Relaxed structures from a DFT study of PCl3 adsorbed on hydroxylated monoclinic HfO2(-111), with 2.3 terminal OH and 2.3 bridging OH per nm²

They can include metastable forms and reference structures, such as a clean host or a free molecule. Learned potentials proposed many of the starting structures, and made any amorphous part.

A slab (Cl3H12Hf36O78P), relaxed in r2SCAN+rVV10 with the first 45 atoms held:
130
Lattice="11.8704 0 0 -4.9449 11.0328 0 0 0 32" pbc="T T F"
H 5.751 0.775 5.004
H 0.148 4.439 5
H 6.411 8.122 5.001
O 6.536 0.742 5.556
O 0.933 4.409 5.553
O 7.196 8.091 5.554
H 7.313 2.317 5.789
H 1.708 5.995 5.787
H -3.897 9.674 5.787
O 7.827 3.063 6.194
O 2.221 6.74 6.193
O -3.384 10.418 6.194
O 10.59 0.437 6.717
O 4.985 4.115 6.717
O -0.62 7.793 6.717
O 4.18 0.523 6.891
O -1.425 4.201 6.891
O 4.84 7.878 6.891
O 1.743 1.992 7.309
Hf 9.5 2.307 7.263
O 8.008 5.67 7.308
Hf 3.895 5.984 7.263
O 2.403 9.348 7.307
Hf -1.71 9.662 7.263
Hf 6.26 0.164 7.485
O 8.253 0.694 7.528
Hf 3.756 2.563 7.468
Hf 0.655 3.841 7.484
O 2.648 4.372 7.528
Hf -1.849 6.241 7.467
Hf 6.92 7.519 7.484
O -2.957 8.05 7.527
Hf 4.416 9.918 7.467
Hf 0.508 0.409 7.787
Hf 6.774 4.087 7.787
Hf 1.168 7.764 7.787
O 5.817 2.115 8.188
O 0.213 5.793 8.187
O 6.478 9.47 8.187
O -0.555 2.245 8.378
O 5.71 5.923 8.378
O 0.104 9.6 8.378
O 8.502 3.201 8.729
O 2.897 6.879 8.728
O -2.708 10.556 8.728
O 3.698 2.766 9.437
O -1.906 6.446 9.434
O 4.36 10.122 9.434
O 6.611 0.152 9.789
O 1.01 3.825 9.79
O 7.275 7.502 9.786
O 0.204 0.299 9.938
O 6.472 3.977 9.941
O 0.864 7.654 9.939
Hf 5.486 1.981 10.303
Hf -0.113 5.654 10.296
Hf 6.152 9.332 10.295
Hf -0.269 2.277 10.542
Hf 5.999 5.955 10.546
O 4.224 0.412 10.62
O -1.382 4.091 10.614
O 4.886 7.769 10.616
Hf 0.392 9.634 10.551
O 9.622 1.682 10.674
O 4.023 5.358 10.678
Hf 2.907 7.172 10.748
O -1.583 9.035 10.678
Hf 8.511 3.495 10.753
Hf -2.697 10.847 10.754
Hf 8.36 0.119 10.983
Hf 2.762 3.795 10.993
Hf -2.849 7.474 10.986
O 2.432 9.151 11.345
O 1.766 1.79 11.358
O 8.039 5.473 11.357
O 7.233 1.95 11.515
O 1.633 5.629 11.504
O -3.974 9.305 11.502
O -1.055 6.682 11.848
O 5.21 10.363 11.846
O 4.551 3.002 11.861
O -0.291 2.534 12.574
O 5.994 6.221 12.574
O 0.381 9.89 12.585
O 8.807 3.523 12.921
O 3.201 7.203 12.914
O -2.402 10.867 12.928
O 2.422 3.663 13.086
O -3.174 7.341 13.087
O 3.085 11.014 13.081
Hf 1.453 1.676 13.499
Hf 7.738 5.36 13.509
Hf 2.138 9.027 13.497
O -0.013 5.067 13.743
O 6.261 8.75 13.738
O 5.587 1.394 13.787
Hf 7.587 1.924 13.801
Hf 4.488 3.227 13.84
Hf 1.984 5.605 13.802
Hf -1.109 6.886 13.812
Hf -3.617 9.282 13.81
Hf 5.153 10.566 13.808
O 0.238 0.094 14.005
Hf -1.263 3.468 14.04
O 6.514 3.775 13.984
Hf 5.009 7.152 14.031
O 0.903 7.443 13.994
Hf -0.595 10.812 14.068
O 9.652 1.568 14.414
O 4.058 5.263 14.395
O -1.542 8.919 14.431
O 3.229 1.664 14.544
O -2.344 5.34 14.577
O 3.931 9.017 14.567
O 0.412 2.71 15.097
O 6.681 6.389 15.101
O 1.126 10.022 15.082
H 0.933 3.46 15.493
H 7.195 7.136 15.505
H 1.644 10.764 15.484
O 7.298 1.311 15.739
O 1.704 4.998 15.726
O 7.958 8.701 15.738
H 8.085 1.277 16.29
H 2.49 4.939 16.275
H -3.126 8.666 16.29
Cl 4.786 3.11 16.756
P 4.406 1.061 16.891
Cl 2.511 1.062 17.649
Cl 5.49 0.606 18.56

A slab (Cl3H12Hf36O78P), relaxed in r2SCAN+rVV10 with the first 45 atoms held:
130
Lattice="11.8704 0 0 -4.9449 11.0328 0 0 0 32" pbc="T T F"
H 5.751 0.775 5.004
H 0.148 4.439 5
H 6.411 8.122 5.001
O 6.536 0.742 5.556
O 0.933 4.409 5.553
O 7.196 8.091 5.554
H 7.313 2.317 5.789
H 1.708 5.995 5.787
H -3.897 9.674 5.787
O 7.827 3.063 6.194
O 2.221 6.74 6.193
O -3.384 10.418 6.194
O 10.59 0.437 6.717
O 4.985 4.115 6.717
O -0.62 7.793 6.717
O 4.18 0.523 6.891
O -1.425 4.201 6.891
O 4.84 7.878 6.891
O 1.743 1.992 7.309
Hf 9.5 2.307 7.263
O 8.008 5.67 7.308
Hf 3.895 5.984 7.263
O 2.403 9.348 7.307
Hf -1.71 9.662 7.263
Hf 6.26 0.164 7.485
O 8.253 0.694 7.528
Hf 3.756 2.563 7.468
Hf 0.655 3.841 7.484
O 2.648 4.372 7.528
Hf -1.849 6.241 7.467
Hf 6.92 7.519 7.484
O -2.957 8.05 7.527
Hf 4.416 9.918 7.467
Hf 0.508 0.409 7.787
Hf 6.774 4.087 7.787
Hf 1.168 7.764 7.787
O 5.817 2.115 8.188
O 0.213 5.793 8.187
O 6.478 9.47 8.187
O -0.555 2.245 8.378
O 5.71 5.923 8.378
O 0.104 9.6 8.378
O 8.502 3.201 8.729
O 2.897 6.879 8.728
O -2.708 10.556 8.728
O 3.698 2.768 9.438
O -1.907 6.443 9.434
O 4.359 10.121 9.434
O 6.612 0.149 9.79
O 1.011 3.823 9.791
O 7.273 7.504 9.785
O 0.205 0.299 9.939
O 6.471 3.977 9.94
O 0.865 7.654 9.938
Hf 5.484 1.981 10.304
Hf -0.112 5.654 10.297
Hf 6.152 9.331 10.296
Hf -0.266 2.277 10.547
Hf 5.998 5.955 10.548
Hf 0.392 9.632 10.548
O 4.223 0.412 10.618
O -1.379 4.091 10.616
O 4.885 7.768 10.616
O 9.624 1.681 10.676
Hf 8.514 3.499 10.748
O 4.023 5.357 10.681
O -1.586 9.038 10.675
Hf 2.907 7.17 10.751
Hf -2.699 10.85 10.753
Hf 8.362 0.116 10.981
Hf 2.762 3.791 10.998
Hf -2.849 7.476 10.984
O 1.769 1.792 11.362
O 8.036 5.475 11.354
O 2.43 9.147 11.353
O 7.238 1.952 11.507
O 1.635 5.627 11.503
O -3.975 9.306 11.504
O -1.056 6.689 11.842
O 5.21 10.36 11.848
O 4.548 2.998 11.862
O -0.286 2.524 12.579
O 5.989 6.223 12.578
O 0.379 9.892 12.58
O 8.811 3.529 12.913
O 3.201 7.201 12.922
O -2.408 10.874 12.926
O 2.424 3.654 13.098
O -3.178 7.339 13.084
O 3.082 11.011 13.081
Hf 1.466 1.678 13.516
Hf 7.739 5.364 13.508
Hf 2.133 9.032 13.505
O -0.018 5.066 13.712
O 6.255 8.746 13.747
O 5.594 1.387 13.755
Hf 7.594 1.934 13.767
Hf 1.981 5.604 13.802
Hf -1.112 6.888 13.807
Hf -3.621 9.28 13.811
Hf 5.152 10.565 13.811
Hf 4.491 3.21 13.85
O 0.238 0.093 14.012
Hf -1.259 3.471 14.036
O 6.515 3.777 13.97
Hf 5.005 7.144 14.041
O 0.898 7.45 13.991
Hf -0.602 10.818 14.047
O 9.645 1.568 14.404
O 4.054 5.248 14.414
O -1.546 8.921 14.413
O 3.249 1.648 14.582
O -2.342 5.341 14.576
O 3.922 9.019 14.572
O 0.413 2.719 15.1
O 6.682 6.382 15.103
O 1.09 10.05 15.096
H 0.92 3.477 15.497
H 7.196 7.128 15.51
H 1.595 10.788 15.511
O 7.274 1.417 15.727
O 1.649 5.045 15.717
O 7.965 8.684 15.735
H 8.048 1.428 16.298
H 2.412 4.978 16.299
H -3.12 8.649 16.287
P 5.193 2.836 16.85
Cl 4.888 0.967 17.632
Cl 6.811 3.551 17.862
Cl 3.722 3.84 17.918

A slab (Cl3H12Hf36O78P), relaxed in r2SCAN+rVV10 with the first 45 atoms held:
130
Lattice="11.8704 0 0 -4.9449 11.0328 0 0 0 32" pbc="T T F"
H 5.751 0.775 5.004
H 0.148 4.439 5
H 6.411 8.122 5.001
O 6.536 0.742 5.556
O 0.933 4.409 5.553
O 7.196 8.091 5.554
H 7.313 2.317 5.789
H 1.708 5.995 5.787
H -3.897 9.674 5.787
O 7.827 3.063 6.194
O 2.221 6.74 6.193
O -3.384 10.418 6.194
O 10.59 0.437 6.717
O 4.985 4.115 6.717
O -0.62 7.793 6.717
O 4.18 0.523 6.891
O -1.425 4.201 6.891
O 4.84 7.878 6.891
O 1.743 1.992 7.309
Hf 9.5 2.307 7.263
O 8.008 5.67 7.308
Hf 3.895 5.984 7.263
O 2.403 9.348 7.307
Hf -1.71 9.662 7.263
Hf 6.26 0.164 7.485
O 8.253 0.694 7.528
Hf 3.756 2.563 7.468
Hf 0.655 3.841 7.484
O 2.648 4.372 7.528
Hf -1.849 6.241 7.467
Hf 6.92 7.519 7.484
O -2.957 8.05 7.527
Hf 4.416 9.918 7.467
Hf 0.508 0.409 7.787
Hf 6.774 4.087 7.787
Hf 1.168 7.764 7.787
O 5.817 2.115 8.188
O 0.213 5.793 8.187
O 6.478 9.47 8.187
O -0.555 2.245 8.378
O 5.71 5.923 8.378
O 0.104 9.6 8.378
O 8.502 3.201 8.729
O 2.897 6.879 8.728
O -2.708 10.556 8.728
O 3.699 2.77 9.439
O -1.904 6.444 9.434
O 4.358 10.123 9.434
O 6.611 0.15 9.789
O 1.012 3.826 9.792
O 7.274 7.502 9.784
O 0.204 0.299 9.938
O 6.47 3.977 9.94
O 0.866 7.654 9.94
Hf 5.484 1.982 10.306
Hf -0.11 5.653 10.297
Hf 6.151 9.331 10.295
Hf -0.266 2.278 10.545
Hf 5.998 5.954 10.545
Hf 0.393 9.633 10.546
O 4.223 0.412 10.619
O -1.38 4.091 10.614
O 4.883 7.769 10.613
O 9.625 1.682 10.677
Hf 8.513 3.495 10.749
O 4.022 5.359 10.684
O -1.584 9.035 10.676
Hf 2.906 7.172 10.752
Hf -2.701 10.847 10.752
Hf 8.359 0.118 10.985
Hf 2.764 3.792 11.002
Hf -2.848 7.473 10.983
O 1.768 1.791 11.359
O 8.039 5.472 11.351
O 2.429 9.152 11.355
O 7.236 1.952 11.508
O 1.634 5.627 11.511
O -3.977 9.301 11.5
O -1.053 6.683 11.849
O 5.207 10.36 11.846
O 4.547 2.994 11.869
O -0.284 2.54 12.575
O 5.997 6.229 12.571
O 0.383 9.894 12.579
O 8.807 3.528 12.92
O 3.195 7.215 12.919
O -2.413 10.862 12.913
O 2.422 3.654 13.102
O -3.176 7.336 13.083
O 3.081 11.016 13.087
Hf 1.462 1.672 13.507
Hf 7.741 5.363 13.501
Hf 2.131 9.039 13.511
O 6.256 8.748 13.741
O 5.598 1.394 13.776
Hf 7.591 1.935 13.79
O -0.009 5.072 13.75
Hf 1.988 5.608 13.808
Hf -1.109 6.889 13.813
Hf -3.621 9.277 13.807
Hf 5.155 10.566 13.809
Hf 4.483 3.208 13.86
O 0.239 0.09 14.007
Hf -1.256 3.469 14.039
O 6.508 3.78 13.983
Hf 5.003 7.149 14.029
O 0.903 7.453 14.009
Hf -0.606 10.82 14.037
O 9.663 1.566 14.399
O 4.061 5.266 14.38
O -1.545 8.922 14.412
O 3.238 1.626 14.556
O -2.344 5.342 14.577
O 3.923 9.024 14.575
O 0.416 2.711 15.099
O 6.683 6.382 15.094
O 1.079 10.072 15.108
H 0.936 3.458 15.499
H 7.194 7.131 15.505
H 1.584 10.809 15.523
O 1.719 5.001 15.73
O 7.962 8.676 15.731
O 7.346 1.434 15.762
H 8.174 1.331 16.24
H 2.501 4.955 16.286
H -3.128 8.643 16.29
Cl 4.754 3.046 16.737
P 6.638 3.89 17.198
Cl 5.975 5.548 18.23
Cl 7.141 2.695 18.795

A slab (Cl3H12Hf36O78P), relaxed in r2SCAN+rVV10 with the first 45 atoms held:
130
Lattice="11.8704 0 0 -4.9449 11.0328 0 0 0 32" pbc="T T F"
H 5.751 0.775 5.004
H 0.148 4.439 5
H 6.411 8.122 5.001
O 6.536 0.742 5.556
O 0.933 4.409 5.553
O 7.196 8.091 5.554
H 7.313 2.317 5.789
H 1.708 5.995 5.787
H -3.897 9.674 5.787
O 7.827 3.063 6.194
O 2.221 6.74 6.193
O -3.384 10.418 6.194
O 10.59 0.437 6.717
O 4.985 4.115 6.717
O -0.62 7.793 6.717
O 4.18 0.523 6.891
O -1.425 4.201 6.891
O 4.84 7.878 6.891
O 1.743 1.992 7.309
Hf 9.5 2.307 7.263
O 8.008 5.67 7.308
Hf 3.895 5.984 7.263
O 2.403 9.348 7.307
Hf -1.71 9.662 7.263
Hf 6.26 0.164 7.485
O 8.253 0.694 7.528
Hf 3.756 2.563 7.468
Hf 0.655 3.841 7.484
O 2.648 4.372 7.528
Hf -1.849 6.241 7.467
Hf 6.92 7.519 7.484
O -2.957 8.05 7.527
Hf 4.416 9.918 7.467
Hf 0.508 0.409 7.787
Hf 6.774 4.087 7.787
Hf 1.168 7.764 7.787
O 5.817 2.115 8.188
O 0.213 5.793 8.187
O 6.478 9.47 8.187
O -0.555 2.245 8.378
O 5.71 5.923 8.378
O 0.104 9.6 8.378
O 8.502 3.201 8.729
O 2.897 6.879 8.728
O -2.708 10.556 8.728
O 3.696 2.752 9.431
O -1.905 6.442 9.431
O 4.351 10.114 9.436
O 6.608 0.14 9.793
O 1.014 3.812 9.78
O 7.27 7.517 9.804
O 0.206 0.289 9.94
O 6.476 3.99 9.947
O 0.863 7.655 9.934
Hf 5.499 1.979 10.29
Hf -0.102 5.641 10.278
Hf 6.132 9.339 10.308
Hf -0.268 2.265 10.543
Hf 0.389 9.625 10.548
O 4.228 0.409 10.648
O -1.373 4.086 10.599
Hf 5.993 5.972 10.604
O 4.877 7.769 10.62
O 9.629 1.679 10.671
Hf 8.515 3.505 10.741
O 4.024 5.364 10.689
O -1.597 9.027 10.657
Hf -2.694 10.838 10.75
Hf 2.909 7.174 10.76
Hf 8.37 0.118 10.991
Hf 2.759 3.798 10.971
Hf -2.85 7.466 10.981
O 1.783 1.764 11.357
O 8.056 5.491 11.351
O 2.403 9.148 11.37
O 7.246 1.961 11.485
O 1.638 5.631 11.486
O -3.99 9.307 11.541
O 4.554 3.019 11.816
O -1.044 6.664 11.82
O 5.192 10.34 11.866
O -0.275 2.531 12.56
O 6.027 6.262 12.633
O 0.297 9.805 12.601
O 8.809 3.535 12.894
O 2.398 3.636 13.047
O 3.19 7.203 12.959
O -2.38 10.805 12.958
O 7.999 0.001 13.069
O -3.095 7.386 13.11
Hf 1.477 1.682 13.495
Hf 7.73 5.353 13.491
Hf 2.103 9.018 13.507
O 5.613 1.389 13.645
O 0.008 5.03 13.671
Hf 7.608 1.942 13.776
Hf 4.494 3.235 13.771
Hf 2.021 5.582 13.795
Hf -1.058 6.771 13.769
O 6.239 8.759 13.84
Hf -3.717 9.3 13.754
O 0.225 0.111 13.878
Hf 5.107 10.596 13.868
Hf -1.257 3.445 14.026
O 6.522 3.757 13.993
O 0.884 7.419 14.027
Hf -0.547 10.925 14.016
O 4.071 5.179 14.248
Hf 4.946 7.174 14.233
O 9.642 1.602 14.371
O 3.288 1.683 14.534
O 3.867 9.075 14.496
O -2.309 5.298 14.563
O -1.551 8.892 14.637
O 0.429 2.703 15.073
O 6.806 6.363 15.053
O 1.039 10.094 15.1
H 0.952 3.427 15.509
H 1.581 10.825 15.509
H -1.655 8.843 15.597
O 7.277 1.331 15.691
O 1.716 5 15.698
O -3.81 9.209 15.863
H 6.769 6.134 15.986
H 8.022 1.288 16.297
H 2.427 5.161 16.33
Cl 4.384 7.035 16.635
Cl 5.609 10.67 16.641
P -4.346 9.736 17.202
Cl 1.73 0.467 17.413

A slab (Cl3H12Hf36O78P), relaxed in r2SCAN+rVV10 with the first 45 atoms held:
130
Lattice="11.8704 0 0 -4.9449 11.0328 0 0 0 32" pbc="T T F"
H 5.751 0.775 5.004
H 0.148 4.439 5
H 6.411 8.122 5.001
O 6.536 0.742 5.556
O 0.933 4.409 5.553
O 7.196 8.091 5.554
H 7.313 2.317 5.789
H 1.708 5.995 5.787
H -3.897 9.674 5.787
O 7.827 3.063 6.194
O 2.221 6.74 6.193
O -3.384 10.418 6.194
O 10.59 0.437 6.717
O 4.985 4.115 6.717
O -0.62 7.793 6.717
O 4.18 0.523 6.891
O -1.425 4.201 6.891
O 4.84 7.878 6.891
O 1.743 1.992 7.309
Hf 9.5 2.307 7.263
O 8.008 5.67 7.308
Hf 3.895 5.984 7.263
O 2.403 9.348 7.307
Hf -1.71 9.662 7.263
Hf 6.26 0.164 7.485
O 8.253 0.694 7.528
Hf 3.756 2.563 7.468
Hf 0.655 3.841 7.484
O 2.648 4.372 7.528
Hf -1.849 6.241 7.467
Hf 6.92 7.519 7.484
O -2.957 8.05 7.527
Hf 4.416 9.918 7.467
Hf 0.508 0.409 7.787
Hf 6.774 4.087 7.787
Hf 1.168 7.764 7.787
O 5.817 2.115 8.188
O 0.213 5.793 8.187
O 6.478 9.47 8.187
O -0.555 2.245 8.378
O 5.71 5.923 8.378
O 0.104 9.6 8.378
O 8.502 3.201 8.729
O 2.897 6.879 8.728
O -2.708 10.556 8.728
O 3.699 2.748 9.431
O -1.912 6.444 9.43
O 4.358 10.126 9.438
O 6.609 0.143 9.806
O 1.013 3.809 9.774
O 7.273 7.515 9.8
O 0.21 0.294 9.943
O 6.476 3.981 9.938
O 0.859 7.661 9.941
Hf 5.502 1.973 10.295
Hf -0.107 5.642 10.276
Hf 6.131 9.346 10.313
Hf -0.266 2.268 10.541
Hf 5.994 5.96 10.543
O 4.227 0.412 10.642
O -1.38 4.085 10.593
O 4.88 7.767 10.614
Hf 0.385 9.637 10.602
O 9.632 1.677 10.683
Hf 8.515 3.491 10.748
O 4.023 5.362 10.661
Hf 2.895 7.175 10.745
O -1.596 9.028 10.676
Hf -2.683 10.845 10.754
Hf 8.372 0.114 11.009
Hf 2.762 3.804 10.962
Hf -2.851 7.465 10.977
O 1.79 1.773 11.363
O 8.041 5.477 11.355
O 2.413 9.154 11.36
O 7.242 1.952 11.505
O 1.623 5.628 11.47
O -3.976 9.319 11.534
O 4.568 3.026 11.826
O -1.059 6.654 11.823
O 5.193 10.326 11.878
O -0.259 2.564 12.555
O 6.002 6.23 12.581
O 0.304 9.835 12.65
O 8.81 3.537 12.906
O 3.192 7.154 12.888
O 2.433 3.698 13.036
O -2.356 10.83 13.009
O -3.142 7.36 13.096
O 3.081 11.019 13.102
Hf 1.479 1.694 13.491
Hf 7.748 5.352 13.493
Hf 2.09 9.017 13.486
O 0.005 5.029 13.709
Hf -3.67 9.313 13.739
O 5.605 1.43 13.769
Hf 7.609 1.935 13.817
Hf 4.505 3.271 13.781
Hf 2.001 5.59 13.802
Hf -1.07 6.774 13.774
O 6.272 8.747 13.794
O 0.222 0.116 13.885
Hf 5.112 10.566 13.899
Hf -1.258 3.433 14.032
O 6.528 3.792 13.982
Hf 4.981 7.15 14.029
O 0.895 7.404 14.011
Hf -0.565 10.961 14.213
O 9.675 1.588 14.351
O 4.065 5.266 14.42
O 3.265 1.787 14.484
O 3.894 8.94 14.497
O -2.333 5.309 14.573
O -1.569 8.765 14.578
O 1.201 10.062 15.043
O 0.426 2.691 15.081
O 6.68 6.36 15.102
H 0.942 3.432 15.5
H -1.54 8.901 15.544
H 1.679 10.73 15.582
O 7.375 1.397 15.742
O 1.694 4.975 15.712
H 7.158 6.916 15.728
O -3.836 9.276 15.831
H 8.145 1.353 16.316
H 2.44 4.951 16.316
Cl 5.421 10.405 16.615
Cl -1.152 10.84 16.648
P -4.16 10.398 16.848
Cl -4.131 9.347 18.632
